Relaxed surfaces of BaZr31Sc8 (P-6m2)

Miller indices refer to the conventional cell with roughly a = 6.5 Å, c = 26.2 Å. A slab's termination, or an adsorbate's site, needn't be the most stable one. Unless it was free, the lattice is the bulk crystal's, which may come from another functional.

A (0001) slab with Ba2Sc8Zr28 beyond the crystal's formula (Ba3Sc16Zr59), relaxed in r2SCAN:
78
Lattice="6.5472 0 0 -3.2736 5.6701 0 0 0 67.4334" pbc="T T F"
Ba 0 0 7.537
Zr 3.274 1.89 10.561
Sc 0 1.88 10.663
Sc -1.646 4.73 10.663
Sc 1.646 4.73 10.663
Zr 3.274 0.029 13.086
Zr 1.662 2.82 13.086
Zr 4.885 2.82 13.086
Zr 0 0 13.157
Zr 0 1.896 15.698
Zr 3.274 1.89 15.709
Zr -1.631 4.722 15.698
Zr 1.631 4.722 15.698
Zr 3.274 0.004 18.238
Zr 1.641 2.833 18.238
Zr 4.907 2.833 18.238
Sc 0 0 18.264
Zr 0 1.907 20.806
Zr 3.274 1.89 20.803
Zr -1.622 4.717 20.806
Zr 1.622 4.717 20.806
Sc 0 0 23.351
Zr 3.274 0.003 23.369
Zr 1.639 2.834 23.369
Zr 4.908 2.834 23.369
Zr 0 1.89 25.923
Zr 3.274 1.89 25.903
Zr -1.637 4.725 25.923
Zr 1.637 4.725 25.923
Zr 0 0 28.492
Zr 3.274 0.012 28.466
Zr 1.647 2.829 28.466
Zr 4.9 2.829 28.466
Sc 0 1.943 30.998
Zr 3.274 1.89 31.049
Sc -1.591 4.699 30.998
Sc 1.591 4.699 30.998
Ba 0 0 33.717
Zr 3.274 0.042 33.717
Zr 1.673 2.814 33.717
Zr 4.874 2.814 33.717
Sc 0 1.943 36.435
Zr 3.274 1.89 36.384
Sc -1.591 4.699 36.435
Sc 1.591 4.699 36.435
Zr 0 0 38.942
Zr 3.274 0.012 38.968
Zr 1.647 2.829 38.968
Zr 4.9 2.829 38.968
Zr 0 1.89 41.51
Zr 3.274 1.89 41.531
Zr -1.637 4.725 41.51
Zr 1.637 4.725 41.51
Sc 0 0 44.082
Zr 3.274 0.003 44.064
Zr 1.639 2.834 44.064
Zr 4.908 2.834 44.064
Zr 0 1.907 46.627
Zr 3.274 1.89 46.63
Zr -1.622 4.717 46.627
Zr 1.622 4.717 46.627
Sc 0 0 49.169
Zr 3.274 0.004 49.195
Zr 1.641 2.833 49.195
Zr 4.907 2.833 49.195
Zr 0 1.896 51.736
Zr 3.274 1.89 51.724
Zr -1.631 4.722 51.736
Zr 1.631 4.722 51.736
Zr 0 0 54.277
Zr 3.274 0.029 54.347
Zr 1.662 2.82 54.347
Zr 4.885 2.82 54.347
Sc 0 1.88 56.771
Sc -1.646 4.73 56.771
Sc 1.646 4.73 56.771
Zr 3.274 1.89 56.872
Ba 0 0 59.896

A (0001) slab with BaSc8Zr23 beyond the crystal's formula (Ba4Sc32Zr116), relaxed in r2SCAN:
152
Lattice="6.5472 0 0 0 11.3401 0 0 0 62.1005" pbc="T T F"
Ba 0 7.545 6.593
Sc 0 1.915 7.946
Sc 1.721 4.624 8.017
Sc 4.826 4.624 8.017
Sc 1.688 10.496 8.035
Sc 4.859 10.496 8.035
Zr 3.274 1.851 8.089
Sc 3.274 7.52 8.114
Zr 0 5.7 10.378
Zr 0 0.013 10.489
Zr 1.627 2.814 10.46
Zr 4.92 2.814 10.46
Zr 3.274 5.671 10.531
Zr 1.61 8.513 10.456
Zr 4.938 8.513 10.456
Zr 3.274 11.317 10.517
Zr 0 7.546 12.944
Zr 1.612 4.733 13.032
Zr 4.935 4.733 13.032
Zr 0 1.887 13.055
Zr 3.274 1.9 13.067
Zr 3.274 7.594 13.057
Zr 1.627 10.381 13.064
Zr 4.921 10.381 13.064
Sc 0 0.008 15.618
Zr 1.637 2.838 15.575
Zr 4.91 2.838 15.575
Zr 0 5.69 15.561
Sc 3.274 5.664 15.598
Zr 1.619 8.497 15.571
Zr 4.928 8.497 15.571
Zr 3.274 11.338 15.583
Zr 0 1.912 18.15
Zr 3.274 1.892 18.14
Zr 1.622 4.72 18.142
Zr 4.925 4.72 18.142
Zr 0 7.561 18.132
Zr 3.274 7.577 18.145
Zr 1.652 10.387 18.15
Zr 4.895 10.387 18.15
Sc 0 0.001 20.688
Zr 3.274 0.004 20.705
Zr 1.639 2.836 20.703
Zr 4.908 2.836 20.703
Zr 0 5.675 20.696
Sc 3.274 5.671 20.685
Zr 1.635 8.505 20.699
Zr 4.913 8.505 20.699
Zr 3.274 1.892 23.236
Zr 0 7.561 23.234
Zr 0 1.891 23.259
Zr 1.636 4.727 23.257
Zr 4.911 4.727 23.257
Zr 3.274 7.562 23.258
Zr 1.637 10.396 23.26
Zr 4.91 10.396 23.26
Zr 0 0.001 25.827
Zr 3.274 0.014 25.798
Zr 1.647 2.831 25.798
Zr 4.9 2.831 25.798
Zr 0 5.684 25.796
Zr 3.274 5.671 25.825
Zr 1.626 8.5 25.797
Zr 4.921 8.5 25.797
Sc 0 1.944 28.332
Sc 1.591 4.7 28.332
Sc 4.956 4.7 28.332
Sc 3.274 7.614 28.331
Sc 1.683 10.37 28.332
Sc 4.864 10.37 28.332
Zr 3.274 1.892 28.382
Zr 0 7.562 28.382
Ba 0 0 31.05
Zr 3.274 0.044 31.05
Zr 1.672 2.816 31.05
Zr 4.875 2.816 31.05
Zr 0 5.714 31.05
Ba 3.274 5.671 31.05
Zr 1.602 8.486 31.05
Zr 4.945 8.486 31.05
Zr 3.274 1.892 33.718
Zr 0 7.562 33.719
Sc 0 1.944 33.768
Sc 1.591 4.7 33.769
Sc 4.956 4.7 33.769
Sc 3.274 7.614 33.769
Sc 1.683 10.37 33.768
Sc 4.864 10.37 33.768
Zr 0 0.001 36.274
Zr 3.274 0.014 36.303
Zr 1.647 2.831 36.302
Zr 4.9 2.831 36.302
Zr 0 5.684 36.304
Zr 3.274 5.671 36.275
Zr 1.626 8.5 36.304
Zr 4.921 8.5 36.304
Zr 0 1.891 38.841
Zr 1.636 4.727 38.843
Zr 4.911 4.727 38.843
Zr 3.274 7.562 38.842
Zr 1.637 10.396 38.841
Zr 4.91 10.396 38.841
Zr 3.274 1.892 38.864
Zr 0 7.561 38.867
Sc 0 0.001 41.412
Zr 3.274 0.004 41.395
Zr 1.639 2.836 41.398
Zr 4.908 2.836 41.398
Zr 0 5.675 41.404
Sc 3.274 5.671 41.416
Zr 1.635 8.505 41.402
Zr 4.913 8.505 41.402
Zr 0 1.912 43.951
Zr 3.274 1.892 43.96
Zr 1.622 4.72 43.959
Zr 4.925 4.72 43.959
Zr 0 7.561 43.968
Zr 3.274 7.577 43.955
Zr 1.652 10.387 43.951
Zr 4.895 10.387 43.951
Sc 0 0.008 46.482
Zr 1.637 2.838 46.525
Zr 4.91 2.838 46.525
Zr 0 5.69 46.539
Sc 3.274 5.664 46.503
Zr 1.619 8.497 46.53
Zr 4.928 8.497 46.53
Zr 3.274 11.338 46.517
Zr 0 1.887 49.046
Zr 3.274 1.9 49.034
Zr 3.274 7.594 49.044
Zr 1.627 10.381 49.036
Zr 4.921 10.381 49.036
Zr 1.612 4.733 49.069
Zr 4.935 4.733 49.069
Zr 0 7.546 49.156
Zr 0 0.013 51.611
Zr 1.627 2.814 51.641
Zr 4.92 2.814 51.641
Zr 3.274 5.671 51.569
Zr 1.61 8.513 51.644
Zr 4.938 8.513 51.644
Zr 3.274 11.317 51.584
Zr 0 5.7 51.722
Zr 3.274 1.851 54.011
Sc 3.274 7.52 53.986
Sc 1.721 4.624 54.084
Sc 4.826 4.624 54.084
Sc 1.688 10.496 54.066
Sc 4.859 10.496 54.066
Sc 0 1.915 54.154
Ba 0 7.545 55.507

A (0001) slab with Sc8Zr4 beyond the crystal's formula (BaSc16Zr35), relaxed in r2SCAN:
52
Lattice="6.5472 0 0 -3.2736 5.6701 0 0 0 46.7382" pbc="T T F"
Sc 0 0 8.029
Sc -1.635 2.836 7.977
Sc 1.635 2.836 7.977
Sc 0 5.668 7.977
Zr 0 1.907 10.442
Zr 3.274 1.89 10.427
Zr -1.622 4.717 10.442
Zr 1.622 4.717 10.442
Sc 0 0 13.027
Zr 3.274 0.004 13.028
Zr 1.64 2.833 13.028
Zr 4.907 2.833 13.028
Zr 3.274 1.89 15.547
Zr 0 1.893 15.57
Zr -1.634 4.724 15.57
Zr 1.634 4.724 15.57
Zr 0 0 18.146
Zr 3.274 0.013 18.12
Zr 1.648 2.829 18.12
Zr 4.899 2.829 18.12
Sc 0 1.943 20.649
Sc -1.591 4.699 20.649
Sc 1.591 4.699 20.649
Zr 3.274 1.89 20.702
Ba 0 0 23.369
Zr 3.274 0.042 23.369
Zr 1.674 2.814 23.369
Zr 4.874 2.814 23.369
Zr 3.274 1.89 26.037
Sc 0 1.943 26.089
Sc -1.591 4.699 26.089
Sc 1.591 4.699 26.089
Zr 0 0 28.592
Zr 3.274 0.013 28.618
Zr 1.648 2.829 28.618
Zr 4.899 2.829 28.618
Zr 0 1.893 31.168
Zr 3.274 1.89 31.191
Zr -1.634 4.724 31.168
Zr 1.634 4.724 31.168
Sc 0 0 33.712
Zr 3.274 0.004 33.711
Zr 1.64 2.833 33.711
Zr 4.907 2.833 33.711
Zr 0 1.907 36.296
Zr 3.274 1.89 36.311
Zr -1.622 4.717 36.296
Zr 1.622 4.717 36.296
Sc 0 0 38.709
Sc -1.635 2.836 38.761
Sc 1.635 2.836 38.761
Sc 0 5.668 38.761
